Relaxed surfaces of BaSc4Ru3Ge (P4/nmm)

Miller indices refer to the conventional cell with roughly a = 4.6 Å, c = 17.6 Å. A slab's termination, or an adsorbate's site, needn't be the most stable one. Unless it was free, the lattice is the bulk crystal's, which may come from another functional.

A (001) slab (2 Ba, 2 Ge, 6 Ru and 8 Sc atoms), relaxed in r2SCAN:
18
Lattice="4.6003 0 0 0 4.6003 0 0 0 30.8999" pbc="T T F"
Ba 1.15 1.15 7.887
Ge 3.45 3.45 9.109
Sc 3.45 1.15 10.8
Sc 1.15 3.45 10.8
Ru 1.15 1.15 12.235
Ru 3.45 3.45 12.239
Sc 3.45 1.15 13.891
Sc 1.15 3.45 13.891
Ru 3.45 3.45 15.431
Ru 1.15 1.15 15.469
Sc 3.45 1.15 17.009
Sc 1.15 3.45 17.009
Ru 1.15 1.15 18.661
Ru 3.45 3.45 18.665
Sc 3.45 1.15 20.1
Sc 1.15 3.45 20.1
Ge 1.15 1.15 21.791
Ba 3.45 3.45 23.012

A (001) slab with Ba2Ru6Sc8 beyond the crystal's formula (8 Ba, 6 Ge, 24 Ru and 32 Sc atoms), relaxed in r2SCAN:
70
Lattice="4.6003 0 0 0 9.2006 0 0 0 48.3001" pbc="T T F"
Ba 1.15 3.267 7.697
Ba 1.15 8.25 7.699
Ge 3.45 1.158 8.993
Sc 1.15 1.159 10.758
Sc 3.45 3.474 10.792
Sc 1.15 5.759 10.833
Sc 3.45 8.043 10.792
Ru 3.45 1.159 12.174
Ru 1.15 3.47 12.187
Ru 3.45 5.759 12.23
Ru 1.15 8.049 12.187
Sc 1.15 1.159 13.851
Sc 3.45 3.452 13.867
Sc 1.15 5.759 13.885
Sc 3.45 8.067 13.867
Ru 3.45 1.159 15.407
Ru 1.15 3.457 15.439
Ru 3.45 5.759 15.43
Ru 1.15 8.061 15.44
Sc 1.15 1.158 16.981
Sc 3.45 3.455 16.987
Sc 1.15 5.758 16.993
Sc 3.45 8.063 16.987
Ru 3.45 1.157 18.64
Ru 1.15 3.457 18.641
Ru 3.45 5.758 18.646
Ru 1.15 8.059 18.641
Sc 1.15 1.157 20.074
Sc 3.45 3.455 20.076
Sc 1.15 5.758 20.076
Sc 3.45 8.059 20.077
Ge 1.15 3.458 21.782
Ge 1.15 8.056 21.783
Ba 3.45 1.154 22.981
Ba 3.45 5.754 22.985
Ba 1.15 3.446 25.316
Ba 1.15 8.047 25.32
Ge 3.45 1.145 26.517
Ge 3.45 5.743 26.518
Sc 1.15 1.141 28.223
Sc 3.45 3.443 28.225
Sc 1.15 5.746 28.224
Sc 3.45 8.043 28.227
Ru 3.45 1.141 29.659
Ru 1.15 3.443 29.654
Ru 3.45 5.744 29.659
Ru 1.15 8.043 29.66
Sc 1.15 1.138 31.313
Sc 3.45 3.442 31.307
Sc 1.15 5.746 31.313
Sc 3.45 8.042 31.319
Ru 3.45 1.14 32.861
Ru 1.15 3.442 32.87
Ru 3.45 5.744 32.861
Ru 1.15 8.042 32.893
Sc 1.15 1.134 34.433
Sc 3.45 3.441 34.415
Sc 1.15 5.749 34.433
Sc 3.45 8.042 34.45
Ru 3.45 1.152 36.113
Ru 1.15 3.442 36.07
Ru 3.45 5.731 36.113
Ru 1.15 8.042 36.126
Sc 1.15 1.157 37.508
Sc 3.45 3.442 37.467
Sc 1.15 5.726 37.508
Sc 3.45 8.042 37.542
Ge 1.15 8.042 39.307
Ba 3.45 0.951 40.601
Ba 3.45 5.934 40.603

A (001) slab with Ba2 beyond the crystal's formula (6 Ba, 4 Ge, 12 Ru and 16 Sc atoms), relaxed in r2SCAN:
38
Lattice="4.6003 0 0 0 9.2006 0 0 0 35.5004" pbc="T T F"
Ba 3.45 1.139 8.023
Ba 1.15 3.634 10.195
Ba 1.15 7.869 10.203
Ge 3.45 1.149 11.307
Ge 3.45 5.749 11.502
Sc 1.15 1.148 13.056
Sc 3.45 3.434 13.101
Sc 3.45 8.066 13.106
Sc 1.15 5.751 13.151
Ru 3.45 1.15 14.521
Ru 1.15 3.435 14.532
Ru 1.15 8.065 14.538
Ru 3.45 5.75 14.551
Sc 1.15 1.146 16.174
Sc 3.45 3.445 16.186
Sc 1.15 5.754 16.21
Sc 3.45 8.055 16.197
Ru 3.45 1.149 17.728
Ru 3.45 5.751 17.741
Ru 1.15 3.449 17.759
Ru 1.15 8.052 17.772
Sc 1.15 1.146 19.303
Sc 3.45 3.447 19.29
Sc 1.15 5.755 19.315
Sc 3.45 8.054 19.327
Ru 1.15 3.45 20.95
Ru 3.45 1.136 20.963
Ru 3.45 5.766 20.969
Ru 1.15 8.051 20.979
Sc 3.45 3.449 22.349
Sc 1.15 1.135 22.394
Sc 1.15 5.767 22.4
Sc 3.45 8.053 22.444
Ge 1.15 3.451 23.999
Ge 1.15 8.052 24.193
Ba 3.45 1.331 25.297
Ba 3.45 5.566 25.305
Ba 1.15 8.062 27.477
